Relaxed structures from a DFT study of these cases:
- the reaction Mg(CH3)* + Cl* + CH4(g) → Mg(CH3)2* + HCl(g) at a top Mg atom (originally bonded to 5 Cl) on MgCl2(10-14)
- the reaction Mg(CH3)2* → Mg vacancy + Mg(CH3)2(g) at a top Mg atom (originally bonded to 5 Cl) on MgCl2(10-14)
- the reaction Mg* + 2 Cl* → Mg vacancy + MgCl2(g) at a top Mg atom (originally bonded to 5 Cl) on MgCl2(10-14)
- the reaction Mg* + 2 Cl* + 2 CH4(g) → Mg vacancy + Mg(CH3)2(g) + 2 HCl(g) at a top Mg atom (originally bonded to 5 Cl) on MgCl2(10-14)
- the etch reaction MgCl2(s) + 2 CH4(g) → Mg(CH3)2(g) + 2 HCl(g) of bulk MgCl2 (R-3m)
- a top Mg atom (originally bonded to 5 Cl) carrying 1 CH3 (the surface has 1 Cl fewer) on MgCl2(10-14)
- a top Mg atom (originally bonded to 5 Cl) carrying 2 CH3 (the surface has 2 Cl fewer) on MgCl2(10-14)

They can include metastable forms and reference structures, such as a clean host or a free molecule. Learned potentials proposed many of the starting structures, and made any amorphous part.

A slab (C2Cl46H6Mg24), relaxed in r2SCAN+rVV10 with the first 18 atoms held:
78
Lattice="13.0282 0 0 -5.1109 11.9838 0 0 0 27.5" pbc="T T F"
Cl 9.892 1.832 6.002
Cl 6.869 3.83 6.003
Cl 3.846 5.826 6.003
Cl 0.823 7.823 6.002
Cl -2.2 9.82 6
Cl 7.805 11.818 6
Cl 5.068 1.102 6.438
Cl 2.045 3.099 6.439
Cl -0.978 5.096 6.438
Cl 9.027 7.093 6.437
Cl 6.004 9.091 6.437
Cl 2.981 11.088 6.437
Mg 7.574 1.609 6.532
Mg 4.551 3.606 6.533
Mg 1.528 5.603 6.533
Mg -1.496 7.6 6.531
Mg 8.51 9.597 6.531
Mg 5.486 11.595 6.531
Mg 4.947 0.932 8.931
Cl 9.482 4.519 8.921
Mg -1.08 4.911 8.911
Mg 8.926 6.939 8.896
Cl -1.63 7.387 8.945
Mg 5.907 8.937 8.909
Mg 2.879 10.93 8.917
Cl 2.503 0.501 9.015
Cl 7.419 1.389 8.96
Mg 1.909 2.92 8.956
Cl 4.391 3.376 8.97
Cl 1.395 5.38 8.96
Cl 6.462 6.517 8.961
Cl 3.457 8.505 8.976
Cl 8.371 9.393 8.953
Cl 0.432 10.494 8.987
Cl 5.348 11.382 8.958
Cl -0.512 2.506 9.055
Cl 9.927 2.002 11.386
Cl 6.966 3.967 11.437
Mg 9.433 4.448 11.416
Cl -1.164 4.907 11.393
Cl 8.857 6.864 11.386
Cl 5.857 8.844 11.441
Cl 2.835 10.831 11.443
Mg 2.427 0.389 11.542
Cl 4.885 0.823 11.473
Cl 1.855 2.81 11.521
Cl 3.96 5.954 11.458
Mg 6.426 6.409 11.471
Cl 0.958 7.937 11.482
Mg 3.409 8.406 11.479
Cl -2.07 9.907 11.458
Mg 0.386 10.397 11.496
Cl 7.889 11.946 11.505
Mg -0.643 2.449 11.712
H 5.298 11.936 13.535
Mg 10.118 2.004 13.807
H -0.297 3.605 13.779
Mg 7.78 11.176 13.828
C -0.752 2.62 13.95
Mg 6.938 3.735 13.866
Cl 9.36 4.438 13.898
Mg 3.913 5.692 13.878
Mg 0.92 7.728 13.912
Mg -2.139 9.565 13.867
Cl 2.255 0.029 14.05
Cl 6.337 6.251 13.968
Cl 3.372 8.267 13.97
Cl 0.304 10.219 13.987
H 0.087 1.961 14.206
Cl 8.61 9.033 14.305
Cl 4.624 3.46 14.388
Cl 7.819 1.595 14.46
Cl 1.638 5.52 14.514
Cl -1.356 7.399 14.479
C 5.835 11.716 14.476
H 11.822 2.804 14.941
H 5.22 10.947 14.951
H 10.961 0.571 15.188

A slab (C2Cl46H6Mg24), relaxed in r2SCAN+rVV10 with the first 18 atoms held:
78
Lattice="13.0282 0 0 -5.1109 11.9838 0 0 0 27.5" pbc="T T F"
Cl 9.892 1.832 6.002
Cl 6.869 3.83 6.003
Cl 3.846 5.826 6.003
Cl 0.823 7.823 6.002
Cl -2.2 9.82 6
Cl 7.805 11.818 6
Cl 5.068 1.102 6.438
Cl 2.045 3.099 6.439
Cl -0.978 5.096 6.438
Cl 9.027 7.093 6.437
Cl 6.004 9.091 6.437
Cl 2.981 11.088 6.437
Mg 7.574 1.609 6.532
Mg 4.551 3.606 6.533
Mg 1.528 5.603 6.533
Mg -1.496 7.6 6.531
Mg 8.51 9.597 6.531
Mg 5.486 11.595 6.531
Mg 4.959 0.942 8.919
Mg 1.923 2.937 8.927
Mg -1.078 4.92 8.926
Mg 8.923 6.931 8.919
Mg 5.893 8.921 8.913
Mg 2.868 10.919 8.913
Cl 2.512 0.519 8.976
Cl 7.432 1.388 8.956
Cl -0.511 2.516 9.006
Cl 4.404 3.392 8.959
Cl 9.494 4.514 8.977
Cl 1.39 5.394 8.959
Cl 6.466 6.503 8.98
Cl -1.634 7.381 8.958
Cl 3.438 8.494 8.974
Cl 8.364 9.38 8.955
Cl 0.418 10.498 8.98
Cl 5.337 11.369 8.956
Cl 4.909 0.854 11.433
Cl 9.978 1.964 11.395
Cl 8.862 6.853 11.431
Cl 5.825 8.832 11.437
Cl 2.812 10.821 11.437
Cl 7.892 11.948 11.395
Mg 2.45 0.437 11.491
Cl 1.87 2.851 11.453
Cl 6.973 3.961 11.466
Mg 9.443 4.427 11.491
Cl -1.135 4.84 11.452
Cl 3.941 5.948 11.47
Mg 6.42 6.408 11.497
Cl 0.9 7.957 11.47
Mg 3.37 8.391 11.483
Cl -2.118 9.966 11.466
Mg 0.349 10.417 11.497
Mg -0.595 2.392 11.607
H -0.061 3.202 13.684
Mg 10.08 1.594 13.774
Mg 7.525 11.883 13.776
Cl 2.334 0.326 13.943
Mg 6.926 3.73 13.894
Cl 9.388 4.285 13.942
Mg 3.837 5.732 13.892
Mg 0.748 7.772 13.892
Mg -2.306 9.824 13.893
H 4.382 11.419 13.939
C -0.649 2.311 13.96
Cl 6.326 6.266 13.979
Cl 3.278 8.252 13.976
Cl 0.254 10.275 13.979
H 5.779 10.492 13.995
C 5.411 11.473 14.323
Cl 7.722 1.531 14.431
Cl 4.589 3.52 14.434
Cl 1.495 5.545 14.433
Cl -1.58 7.593 14.434
Cl 8.389 9.686 14.428
H 0.069 1.848 14.663
H 11.677 2.789 14.67
H 5.301 11.37 15.41

A slab (C2Cl46H6Mg24), relaxed in r2SCAN+rVV10 with the first 18 atoms held:
78
Lattice="13.0282 0 0 -5.1109 11.9838 0 0 0 27.5" pbc="T T F"
Cl 9.892 1.832 6.002
Cl 6.869 3.83 6.003
Cl 3.846 5.826 6.003
Cl 0.823 7.823 6.002
Cl -2.2 9.82 6
Cl 7.805 11.818 6
Cl 5.068 1.102 6.438
Cl 2.045 3.099 6.439
Cl -0.978 5.096 6.438
Cl 9.027 7.093 6.437
Cl 6.004 9.091 6.437
Cl 2.981 11.088 6.437
Mg 7.574 1.609 6.532
Mg 4.551 3.606 6.533
Mg 1.528 5.603 6.533
Mg -1.496 7.6 6.531
Mg 8.51 9.597 6.531
Mg 5.486 11.595 6.531
Mg 4.955 0.932 8.913
Mg 1.937 2.939 8.92
Mg -1.1 4.935 8.927
Mg 8.925 6.918 8.926
Mg 5.9 8.929 8.919
Mg 2.87 10.919 8.914
Cl 2.506 0.512 8.98
Cl 7.425 1.383 8.957
Cl -0.511 2.517 8.978
Cl 4.409 3.386 8.956
Cl 9.494 4.514 9.007
Cl 1.381 5.39 8.959
Cl 6.47 6.511 8.976
Cl -1.634 7.391 8.957
Cl 3.443 8.501 8.981
Cl 8.371 9.378 8.958
Cl 0.415 10.491 8.975
Cl 5.341 11.378 8.956
Cl 4.899 0.835 11.437
Cl 9.981 1.962 11.395
Cl 1.889 2.852 11.432
Cl 6.955 3.962 11.393
Cl 5.839 8.849 11.433
Cl 2.802 10.83 11.439
Mg 2.437 0.432 11.498
Mg -0.571 2.437 11.494
Cl -1.152 4.851 11.452
Cl 3.949 5.958 11.466
Mg 6.419 6.424 11.49
Cl 8.868 6.837 11.452
Cl 0.917 7.947 11.47
Mg 3.396 8.406 11.498
Cl -2.124 9.955 11.47
Mg 0.347 10.39 11.484
Cl 7.886 11.965 11.466
Mg 9.411 4.389 11.607
H 9.95 5.195 13.685
Mg 9.593 1.906 13.773
Mg 7.038 3.603 13.775
H 6.454 1.438 13.938
Cl -0.679 2.328 13.943
Mg 3.891 5.729 13.892
Cl 6.364 6.27 13.943
Mg 0.806 7.733 13.892
Mg -2.283 9.775 13.892
Mg 7.693 11.832 13.893
Cl 2.344 0.289 13.979
H 7.853 0.514 14.007
C 9.359 4.305 13.96
Cl 3.303 8.261 13.979
Cl 0.255 10.249 13.977
C 7.481 1.498 14.326
Cl 4.679 3.529 14.429
Cl 1.554 5.522 14.433
Cl -1.537 7.548 14.433
Cl 8.415 9.599 14.433
Cl 5.357 11.699 14.43
H 10.074 3.843 14.667
H 8.654 4.784 14.665
H 7.368 1.402 15.413

A slab (C2Cl46H6Mg24), relaxed in r2SCAN+rVV10 with the first 18 atoms held:
78
Lattice="13.0282 0 0 -5.1109 11.9838 0 0 0 27.5" pbc="T T F"
Cl 9.892 1.832 6.002
Cl 6.869 3.83 6.003
Cl 3.846 5.826 6.003
Cl 0.823 7.823 6.002
Cl -2.2 9.82 6
Cl 7.805 11.818 6
Cl 5.068 1.102 6.438
Cl 2.045 3.099 6.439
Cl -0.978 5.096 6.438
Cl 9.027 7.093 6.437
Cl 6.004 9.091 6.437
Cl 2.981 11.088 6.437
Mg 7.574 1.609 6.532
Mg 4.551 3.606 6.533
Mg 1.528 5.603 6.533
Mg -1.496 7.6 6.531
Mg 8.51 9.597 6.531
Mg 5.486 11.595 6.531
Mg 4.958 0.936 8.916
Mg 1.937 2.94 8.917
Mg -1.1 4.934 8.921
Mg 8.924 6.916 8.929
Mg 5.899 8.924 8.921
Mg 2.869 10.919 8.913
Cl 2.509 0.513 8.979
Cl 7.427 1.383 8.956
Cl -0.51 2.516 8.967
Cl 4.411 3.388 8.956
Cl 9.493 4.516 9.007
Cl 1.381 5.392 8.956
Cl 6.469 6.506 8.98
Cl -1.636 7.392 8.958
Cl 3.441 8.501 8.979
Cl 8.368 9.374 8.96
Cl 0.414 10.493 8.973
Cl 5.341 11.373 8.957
Cl 4.904 0.839 11.442
Cl 9.983 1.958 11.382
Cl 1.887 2.855 11.427
Cl 6.963 3.948 11.406
Cl -1.139 4.853 11.438
Cl 3.937 5.96 11.448
Cl 5.836 8.835 11.441
Cl 2.8 10.829 11.438
Mg 2.438 0.437 11.496
Mg -0.573 2.435 11.482
Mg 6.412 6.407 11.495
Cl 8.858 6.827 11.466
Cl 0.907 7.953 11.468
Mg 3.39 8.407 11.495
Cl -2.129 9.96 11.468
Mg 0.343 10.395 11.481
Cl 7.887 11.967 11.453
Mg 9.429 4.383 11.61
H 10.058 5.162 13.677
H 7.609 0.665 13.841
Mg 9.61 1.969 13.767
Mg 6.966 3.593 13.789
Cl -0.676 2.334 13.936
C 9.402 4.315 13.94
Mg 3.829 5.712 13.864
Mg 0.783 7.752 13.889
Mg -2.305 9.79 13.889
Mg 7.661 11.836 13.874
Cl 2.329 0.291 13.978
Cl 6.322 6.217 13.962
Cl 3.289 8.246 13.976
Cl 0.249 10.263 13.975
Cl 4.572 3.486 14.322
Cl 1.501 5.53 14.424
Cl -1.558 7.571 14.441
Cl 8.388 9.607 14.422
Cl 5.316 11.719 14.363
C 7.544 1.565 14.468
H 8.639 4.852 14.531
H 6.475 1.581 14.714
H 10.018 3.876 14.746
H 7.994 1.284 15.432
